Relaxed structures from a DFT study of interstitial Na at the inversion domain boundary of the type IDB* on (10-10) in AlN (P63mc)

They can include metastable forms and reference structures, such as a clean host or a free molecule. Learned potentials proposed many of the starting structures, and made any amorphous part.

A guest at one site (Al168N168Na, charge +1), relaxed in r2SCAN:
337
Lattice="9.3213 0 0 0 9.9579 0 0 0 37.7299" pbc="T T T"
Al 0.002 4.942 0.849
Al 3.109 4.942 0.849
Al 6.216 4.942 0.849
Al 0.002 9.921 0.848
Al 3.108 9.921 0.847
Al 6.216 9.921 0.847
N 0.002 3.043 0.855
N 3.108 3.043 0.855
N 6.216 3.043 0.855
N 0.002 8.021 0.856
N 3.108 8.021 0.855
N 6.216 8.021 0.855
N 1.555 0.553 1.748
N 4.662 0.553 1.746
N 7.769 0.553 1.748
Al 1.555 2.452 1.741
Al 4.662 2.452 1.74
Al 7.769 2.452 1.741
N 4.662 5.532 1.749
Al 1.555 7.431 1.742
Al 4.662 7.43 1.741
Al 7.769 7.431 1.742
N 1.555 5.532 1.751
N 7.769 5.532 1.751
N 1.556 3.042 3.542
N 4.663 3.042 3.54
N 7.769 3.042 3.542
Al 1.556 4.942 3.536
Al 4.663 4.942 3.534
Al 7.769 4.942 3.536
N 1.556 8.02 3.544
N 4.663 8.02 3.542
N 7.769 8.02 3.544
Al 1.556 9.921 3.533
Al 4.663 9.92 3.53
Al 7.769 9.921 3.533
N 0.002 0.55 4.434
N 3.111 0.551 4.433
N 6.214 0.551 4.433
Al 0.002 2.447 4.419
Al 3.11 2.448 4.419
Al 6.215 2.448 4.419
N 0.002 5.531 4.439
N 3.11 5.53 4.439
N 6.215 5.53 4.439
Al 0.002 7.427 4.423
Al 3.11 7.426 4.421
Al 6.215 7.426 4.421
N 0.002 3.048 6.224
N 3.113 3.048 6.225
N 6.213 3.048 6.225
Al 0.002 4.936 6.225
Al 3.112 4.936 6.227
Al 6.213 4.936 6.227
N 0.002 8.024 6.233
N 3.111 8.024 6.228
N 6.215 8.024 6.228
Al 0.002 9.914 6.221
Al 3.114 9.913 6.218
Al 6.212 9.913 6.218
N 1.562 0.546 7.081
N 4.663 0.536 7.104
N 7.764 0.546 7.081
Al 1.558 2.467 7.074
Al 4.663 2.458 7.082
Al 7.768 2.467 7.074
N 1.557 5.513 7.102
N 4.663 5.52 7.107
N 7.769 5.513 7.102
Al 1.559 7.433 7.081
Al 4.663 7.441 7.088
Al 7.767 7.433 7.081
Al 1.577 0.64 8.936
Al 7.749 0.64 8.936
Al 4.663 0.639 8.974
N 1.558 2.559 8.971
N 4.664 2.558 8.973
N 7.769 2.559 8.971
Al 1.564 5.614 8.97
Al 4.663 5.622 8.976
Al 7.763 5.614 8.97
N 1.568 7.529 8.973
N 4.664 7.543 8.982
N 7.759 7.529 8.973
N 0.003 0.015 9.747
Al 3.116 3.147 9.824
Al 6.212 3.147 9.824
Al 0.003 3.158 9.814
Al 0.003 8.085 9.798
Al 3.112 8.125 9.836
Al 6.215 8.125 9.836
N 3.106 0.06 9.86
N 6.221 0.06 9.86
N 0.003 5.047 9.856
N 3.112 5.036 9.861
N 6.215 5.036 9.861
Al 0.003 0.555 11.467
Al 3.112 0.664 11.65
Al 6.215 0.664 11.65
N 0.003 2.555 11.615
N 3.124 2.562 11.639
N 6.204 2.562 11.639
Al 0.003 5.66 11.64
Al 3.121 5.656 11.644
Al 6.206 5.656 11.644
N 0.003 7.563 11.639
N 3.114 7.548 11.651
N 6.214 7.548 11.651
Al 4.664 3.149 12.548
Al 1.614 3.209 12.51
Al 7.714 3.209 12.51
Al 1.562 8.125 12.545
Al 7.766 8.125 12.545
N 1.545 0.08 12.56
N 4.664 0.076 12.567
N 7.783 0.08 12.559
N 4.664 5.049 12.551
N 1.559 5.082 12.551
N 7.768 5.081 12.551
Al 4.664 8.127 12.552
Na 0.003 1.529 13.444
Al 4.664 5.628 14.348
N 4.664 7.52 14.343
Al 1.701 0.554 14.446
Al 7.627 0.554 14.446
Al 4.664 0.662 14.362
N 1.583 2.556 14.364
N 4.664 2.559 14.352
N 7.745 2.556 14.364
Al 1.563 5.656 14.357
Al 7.765 5.656 14.357
N 1.564 7.561 14.354
N 7.764 7.561 14.354
N 0.003 0.08 15.239
N 3.182 0.022 15.312
N 6.146 0.022 15.312
Al 0.003 3.208 15.324
Al 3.121 3.161 15.269
Al 6.207 3.161 15.269
N 0.003 5.079 15.254
N 3.11 5.057 15.254
N 6.218 5.057 15.254
Al 0.003 8.124 15.263
Al 3.135 8.081 15.278
Al 6.193 8.081 15.278
N 0.003 7.545 17.049
Al 0.003 0.66 17.064
Al 3.127 0.655 17.1
Al 6.2 0.655 17.1
N 0.003 2.561 17.066
N 3.113 2.553 17.052
N 6.214 2.553 17.052
Al 0.003 5.65 17.071
Al 3.112 5.629 17.067
Al 6.216 5.629 17.067
N 3.113 7.524 17.062
N 6.214 7.524 17.062
N 1.557 0.067 17.946
N 7.771 0.067 17.946
N 1.555 5.043 17.947
N 7.772 5.044 17.947
N 4.664 0.058 17.982
Al 1.562 3.146 17.969
Al 4.664 3.144 17.967
Al 7.766 3.146 17.969
N 4.664 5.038 17.951
Al 1.558 8.123 17.961
Al 4.664 8.115 17.974
Al 7.769 8.123 17.961
N 1.558 2.55 19.745
N 7.769 2.55 19.745
N 4.663 2.55 19.748
N 1.556 7.531 19.741
N 7.771 7.531 19.741
Al 1.556 0.651 19.759
Al 4.664 0.651 19.776
Al 7.771 0.651 19.759
Al 1.557 5.631 19.755
Al 4.663 5.628 19.758
Al 7.77 5.631 19.755
N 4.663 7.526 19.751
N 0.003 0.06 20.638
N 3.106 0.059 20.644
N 6.221 0.059 20.644
N 0.003 5.04 20.636
N 3.109 5.039 20.638
N 6.218 5.039 20.638
Al 0.003 8.119 20.649
Al 0.003 3.141 20.65
Al 3.11 3.14 20.653
Al 6.217 3.14 20.653
Al 3.109 8.117 20.652
Al 6.218 8.117 20.652
Al 0.002 0.647 22.444
Al 3.108 0.647 22.448
Al 6.218 0.647 22.448
N 0.002 2.547 22.431
N 3.109 2.547 22.434
N 6.217 2.547 22.434
Al 0.002 5.626 22.443
Al 3.109 5.626 22.444
Al 6.217 5.626 22.444
N 0.002 7.526 22.431
N 3.109 7.526 22.434
N 6.217 7.526 22.434
N 1.555 0.057 23.328
N 4.663 0.057 23.327
N 7.772 0.057 23.328
Al 1.555 3.14 23.332
Al 4.663 3.14 23.332
Al 7.771 3.14 23.332
N 1.555 5.036 23.326
N 4.663 5.036 23.325
N 7.771 5.036 23.326
Al 1.555 8.118 23.332
Al 4.663 8.118 23.331
Al 7.771 8.118 23.332
Al 1.555 0.649 25.135
Al 4.663 0.649 25.135
Al 7.77 0.649 25.135
N 1.555 2.538 25.117
N 4.663 2.538 25.117
N 7.77 2.538 25.117
Al 1.555 5.628 25.134
Al 4.663 5.628 25.134
Al 7.77 5.628 25.134
N 1.555 7.517 25.117
N 4.663 7.517 25.117
N 7.77 7.517 25.117
N 0.002 0.065 25.989
N 3.109 0.065 25.988
N 6.216 0.065 25.988
Al 0.002 3.124 25.99
Al 3.109 3.124 25.99
Al 6.216 3.124 25.99
N 0.002 5.044 25.988
N 3.109 5.044 25.987
N 6.216 5.044 25.987
Al 0.002 8.103 25.99
Al 3.109 8.103 25.99
Al 6.216 8.103 25.99
N 0.002 3.027 27.863
N 3.109 3.027 27.863
N 6.216 3.027 27.863
Al 0.002 4.947 27.872
Al 3.109 4.947 27.872
Al 6.216 4.947 27.872
N 0.002 8.006 27.863
N 3.109 8.006 27.863
N 6.216 8.006 27.863
Al 0.002 9.926 27.873
Al 3.109 9.926 27.872
Al 6.216 9.926 27.872
N 1.555 0.555 28.733
N 4.662 0.555 28.733
N 7.769 0.555 28.733
Al 1.555 2.444 28.728
Al 4.662 2.444 28.728
Al 7.769 2.444 28.728
N 1.555 5.534 28.733
N 4.662 5.534 28.733
N 7.769 5.534 28.733
Al 1.555 7.423 28.728
Al 4.662 7.423 28.728
Al 7.769 7.423 28.728
N 1.555 3.039 30.524
N 4.662 3.039 30.524
N 7.769 3.039 30.524
Al 1.555 4.936 30.531
Al 4.662 4.936 30.531
Al 7.769 4.936 30.531
N 1.555 8.018 30.524
N 4.662 8.018 30.524
N 7.769 8.018 30.524
Al 1.555 9.915 30.531
Al 4.662 9.915 30.531
Al 7.769 9.915 30.531
N 0.001 0.551 31.417
N 3.109 0.551 31.417
N 6.216 0.551 31.417
Al 0.001 2.451 31.417
Al 3.109 2.451 31.418
Al 6.216 2.451 31.418
N 0.001 5.53 31.417
N 3.109 5.53 31.417
N 6.216 5.53 31.417
Al 0.001 7.43 31.418
Al 3.109 7.43 31.418
Al 6.216 7.43 31.418
N 0.001 3.042 33.211
N 3.108 3.042 33.211
N 6.216 3.042 33.211
Al 0.001 4.941 33.21
Al 3.108 4.941 33.21
Al 6.216 4.941 33.21
N 0.001 8.02 33.211
N 3.108 8.02 33.211
N 6.216 8.02 33.211
Al 0.001 9.919 33.21
Al 3.108 9.919 33.21
Al 6.216 9.919 33.21
N 1.555 0.553 34.104
N 4.662 0.553 34.104
N 7.769 0.553 34.104
Al 1.555 2.452 34.103
Al 4.662 2.452 34.103
Al 7.769 2.452 34.103
N 1.555 5.532 34.105
N 4.662 5.532 34.105
N 7.769 5.532 34.105
Al 1.555 7.431 34.103
Al 4.662 7.431 34.103
Al 7.769 7.431 34.103
N 1.555 3.043 35.898
N 4.662 3.043 35.898
N 7.769 3.043 35.898
Al 1.555 4.942 35.894
Al 4.662 4.942 35.894
Al 7.769 4.942 35.894
N 1.555 8.022 35.898
N 4.662 8.022 35.898
N 7.769 8.022 35.898
Al 1.555 9.921 35.893
Al 4.662 9.921 35.893
Al 7.769 9.921 35.893
N 0.001 0.553 36.792
N 3.108 0.553 36.791
N 6.216 0.553 36.791
Al 0.001 2.452 36.787
Al 3.108 2.452 36.787
Al 6.216 2.452 36.787
N 0.001 5.532 36.793
N 3.108 5.532 36.792
N 6.216 5.532 36.792
Al 0.001 7.431 36.788
Al 3.108 7.431 36.787
Al 6.216 7.431 36.787

A guest at one site (Al168N168Na, charge +1), relaxed in r2SCAN:
337
Lattice="9.3213 0 0 0 9.9579 0 0 0 37.7299" pbc="T T T"
N 0 3.043 0.871
N 3.107 3.043 0.871
N 6.214 3.043 0.871
Al 0 4.942 0.876
Al 3.107 4.942 0.876
Al 6.214 4.942 0.876
N 0 8.022 0.871
N 3.107 8.022 0.872
N 6.214 8.022 0.871
Al 0 9.921 0.876
Al 3.107 9.921 0.876
Al 6.214 9.921 0.876
N 1.553 0.553 1.765
N 4.661 0.553 1.765
N 7.768 0.553 1.765
Al 1.554 2.452 1.768
Al 4.661 2.452 1.768
Al 7.768 2.452 1.768
N 1.554 5.532 1.765
N 4.661 5.532 1.765
N 7.768 5.532 1.765
Al 1.554 7.431 1.769
Al 4.661 7.431 1.769
Al 7.768 7.431 1.768
N 1.554 3.042 3.558
N 4.661 3.042 3.558
N 7.768 3.042 3.558
Al 1.554 4.942 3.561
Al 4.661 4.942 3.561
Al 7.768 4.942 3.561
N 1.554 8.02 3.558
N 4.661 8.02 3.558
N 7.768 8.02 3.558
Al 1.554 9.921 3.561
Al 4.661 9.921 3.561
Al 7.768 9.921 3.561
Al 0 2.448 4.448
Al 3.108 2.448 4.448
Al 6.215 2.448 4.448
Al 0 7.427 4.448
Al 3.108 7.427 4.448
Al 6.215 7.427 4.448
N 0 0.551 4.452
N 3.108 0.551 4.452
N 6.215 0.551 4.452
N 0 5.53 4.452
N 3.108 5.53 4.452
N 6.215 5.53 4.452
N 0.001 3.047 6.242
N 3.108 3.047 6.242
N 6.215 3.047 6.242
N 0.001 8.025 6.242
N 3.108 8.025 6.242
N 6.215 8.025 6.242
Al 0.001 9.915 6.25
Al 3.108 9.914 6.25
Al 6.215 9.915 6.25
Al 0.001 4.936 6.25
Al 3.108 4.936 6.25
Al 6.215 4.936 6.25
N 1.554 0.54 7.112
N 4.661 0.54 7.112
N 7.768 0.54 7.112
Al 1.554 2.46 7.106
Al 4.661 2.46 7.106
Al 7.768 2.46 7.106
N 1.554 5.518 7.113
N 4.661 5.518 7.113
N 7.768 5.518 7.113
Al 1.554 7.438 7.106
Al 4.661 7.438 7.106
Al 7.768 7.438 7.106
Al 1.554 0.636 8.987
Al 4.661 0.636 8.987
Al 7.768 0.636 8.987
N 1.554 2.556 8.987
N 4.661 2.556 8.987
N 7.768 2.556 8.987
Al 1.554 5.615 8.988
Al 4.661 5.615 8.988
Al 7.768 5.615 8.988
N 1.554 7.535 8.988
N 4.661 7.535 8.988
N 7.768 7.535 8.988
Al 0 3.14 9.843
Al 3.107 3.14 9.844
Al 6.214 3.14 9.843
Al 0 8.119 9.844
Al 3.107 8.119 9.844
Al 6.214 8.119 9.844
N 0 0.05 9.857
N 3.107 0.05 9.857
N 6.214 0.05 9.857
N 0 5.029 9.858
N 3.107 5.029 9.859
N 6.214 5.029 9.858
Al 0 0.65 11.644
Al 3.107 0.65 11.646
Al 6.214 0.65 11.644
N 0 2.547 11.648
N 3.107 2.547 11.649
N 6.214 2.547 11.648
Al 0 5.629 11.647
Al 3.107 5.629 11.647
Al 6.214 5.629 11.647
N 0 7.526 11.648
N 3.107 7.526 11.649
N 6.213 7.526 11.648
N 1.553 0.057 12.541
N 4.661 0.057 12.541
N 7.767 0.057 12.538
Al 1.553 3.136 12.533
Al 4.66 3.136 12.533
Al 7.767 3.136 12.532
N 1.553 5.036 12.543
N 4.66 5.036 12.543
N 7.767 5.036 12.542
Al 1.553 8.115 12.533
Al 4.66 8.115 12.533
Al 7.767 8.115 12.532
Al 1.552 0.649 14.324
Al 4.66 0.649 14.324
Al 7.767 0.65 14.32
N 1.552 2.548 14.336
N 4.66 2.548 14.336
N 7.767 2.548 14.334
Al 1.552 5.628 14.328
Al 4.66 5.628 14.328
Al 7.767 5.628 14.326
N 1.552 7.527 14.336
N 4.66 7.527 14.336
N 7.767 7.526 14.334
N 3.106 0.058 15.225
N 6.216 0.059 15.224
N 9.317 0.059 15.224
Al 3.106 3.139 15.219
Al 6.214 3.139 15.218
Al 9.319 3.139 15.218
N 3.106 5.038 15.232
N 6.214 5.038 15.231
N 9.32 5.038 15.231
Al 3.106 8.117 15.219
Al 6.215 8.117 15.218
Al 9.318 8.117 15.218
Al 3.105 0.65 17.003
Al 6.219 0.652 17.002
Al 9.313 0.652 17.002
N 3.105 2.549 17.023
N 6.214 2.551 17.022
N 9.317 2.551 17.022
Al 3.105 5.63 17.014
Al 6.214 5.63 17.013
Al 9.317 5.63 17.013
N 3.105 7.529 17.025
N 6.215 7.528 17.022
N 9.316 7.528 17.022
N 1.544 0.06 17.899
N 4.666 0.06 17.899
N 7.766 0.063 17.922
Al 1.55 3.143 17.901
Al 4.66 3.143 17.901
Al 7.765 3.143 17.906
N 1.55 5.04 17.92
N 4.659 5.04 17.92
N 7.766 5.042 17.925
Al 1.547 8.118 17.901
Al 4.663 8.118 17.901
Al 7.765 8.12 17.91
Al 1.53 0.658 19.665
Al 4.678 0.658 19.665
Al 7.765 0.655 19.705
N 1.549 2.556 19.71
N 4.659 2.556 19.71
N 7.765 2.554 19.711
Al 1.543 5.631 19.701
Al 4.666 5.631 19.701
Al 7.765 5.638 19.706
N 1.539 7.526 19.707
N 4.669 7.526 19.707
N 7.765 7.538 19.719
N 3.104 0.024 20.503
N 0.002 0.072 20.618
N 6.206 0.072 20.618
Al 6.217 3.149 20.594
Al 9.312 3.149 20.594
Al 3.104 3.162 20.582
N 6.213 5.048 20.62
N 9.317 5.048 20.62
N 3.104 5.06 20.615
Al 3.104 8.083 20.566
Al 6.212 8.127 20.604
Al 9.317 8.127 20.604
Al 3.103 0.546 22.221
Al 6.211 0.661 22.408
Al 9.316 0.661 22.408
N 3.103 2.557 22.375
N 6.223 2.564 22.401
N 9.305 2.564 22.401
Al 3.103 5.659 22.4
Al 6.221 5.654 22.403
Al 9.307 5.654 22.403
N 6.213 7.55 22.413
N 9.314 7.55 22.413
N 3.103 7.565 22.401
N 1.562 0.08 23.322
N 4.645 0.08 23.322
N 7.764 0.078 23.326
Al 1.495 3.213 23.266
Al 4.711 3.213 23.266
Al 7.764 3.155 23.304
N 7.764 5.05 23.314
N 1.548 5.082 23.315
N 4.659 5.082 23.315
Al 1.544 8.13 23.307
Al 4.663 8.13 23.306
Al 7.764 8.133 23.312
Na 3.103 1.513 24.189
Al 7.764 0.663 25.126
N 1.528 2.545 25.123
N 4.678 2.545 25.123
N 7.764 2.552 25.108
Al 7.764 5.631 25.116
Al 1.546 5.655 25.128
Al 4.66 5.655 25.128
N 1.543 7.549 25.114
N 4.663 7.549 25.114
N 7.764 7.512 25.104
Al 1.411 0.566 25.223
Al 4.795 0.566 25.223
N 6.283 0.027 26.043
N 9.245 0.026 26.043
N 3.103 0.084 25.982
Al 3.103 3.193 26.048
Al 6.221 3.154 25.996
Al 9.306 3.154 25.996
N 3.103 5.083 26.002
N 6.209 5.068 25.994
N 9.318 5.068 25.994
Al 3.103 8.105 25.996
Al 6.233 8.064 26.016
Al 9.295 8.064 26.016
N 3.104 3.049 27.889
N 6.213 3.033 27.865
N 9.316 3.033 27.865
Al 3.104 4.976 27.907
Al 6.211 4.955 27.89
Al 9.318 4.955 27.89
N 3.104 8.007 27.867
N 6.215 7.988 27.886
N 9.314 7.988 27.886
Al 3.104 9.925 27.89
Al 6.227 9.902 27.925
Al 9.301 9.902 27.925
N 1.547 0.555 28.739
N 4.66 0.555 28.739
Al 1.544 2.45 28.748
Al 4.664 2.45 28.748
Al 7.764 2.449 28.748
N 7.764 0.556 28.771
N 1.547 5.539 28.753
N 4.66 5.539 28.753
N 7.764 5.527 28.752
Al 1.552 7.424 28.755
Al 4.655 7.424 28.755
Al 7.764 7.409 28.767
N 1.549 3.038 30.536
N 4.66 3.038 30.536
N 7.765 3.037 30.537
N 1.552 8.021 30.539
N 4.657 8.021 30.539
N 7.765 8.018 30.546
Al 1.55 4.934 30.558
Al 4.659 4.934 30.558
Al 7.765 4.932 30.559
Al 1.552 9.917 30.557
Al 4.657 9.917 30.557
Al 7.765 9.915 30.572
N 0.001 0.551 31.437
N 3.105 0.553 31.431
N 6.208 0.551 31.437
Al 3.105 2.453 31.441
Al 6.212 2.451 31.444
Al 9.318 2.451 31.444
N 3.105 5.529 31.432
N 6.212 5.529 31.435
N 9.319 5.529 31.435
Al -0.001 7.429 31.447
Al 3.105 7.43 31.445
Al 6.21 7.429 31.447
N 3.106 3.042 33.224
N 6.213 3.041 33.226
N 9.32 3.041 33.226
Al 3.105 4.94 33.237
Al 6.212 4.94 33.238
Al 9.32 4.94 33.238
N -0.001 8.02 33.228
N 3.106 8.021 33.227
N 6.212 8.02 33.228
Al 0 9.919 33.24
Al 3.105 9.92 33.237
Al 6.211 9.919 33.24
N 1.553 0.553 34.121
N 4.658 0.553 34.121
N 7.766 0.552 34.121
Al 1.552 2.452 34.129
Al 4.659 2.452 34.129
Al 7.766 2.452 34.13
N 1.552 5.531 34.121
N 4.659 5.531 34.121
N 7.766 5.532 34.121
Al 1.553 7.431 34.131
Al 4.659 7.431 34.131
Al 7.766 7.431 34.131
N 1.553 3.043 35.913
N 4.66 3.043 35.913
N 7.767 3.043 35.914
Al 1.553 4.942 35.921
Al 4.66 4.942 35.921
Al 7.767 4.942 35.922
N 1.553 8.022 35.914
N 4.66 8.022 35.914
N 7.767 8.022 35.914
Al 1.553 9.921 35.922
Al 4.659 9.921 35.922
Al 7.767 9.921 35.922
N -0.001 0.553 36.808
N 3.106 0.553 36.808
N 6.213 0.553 36.808
Al -0.001 2.452 36.814
Al 3.106 2.452 36.815
Al 6.213 2.452 36.814
N -0.001 5.532 36.808
N 3.106 5.532 36.808
N 6.213 5.532 36.808
Al -0.001 7.431 36.815
Al 3.106 7.431 36.815
Al 6.213 7.431 36.815
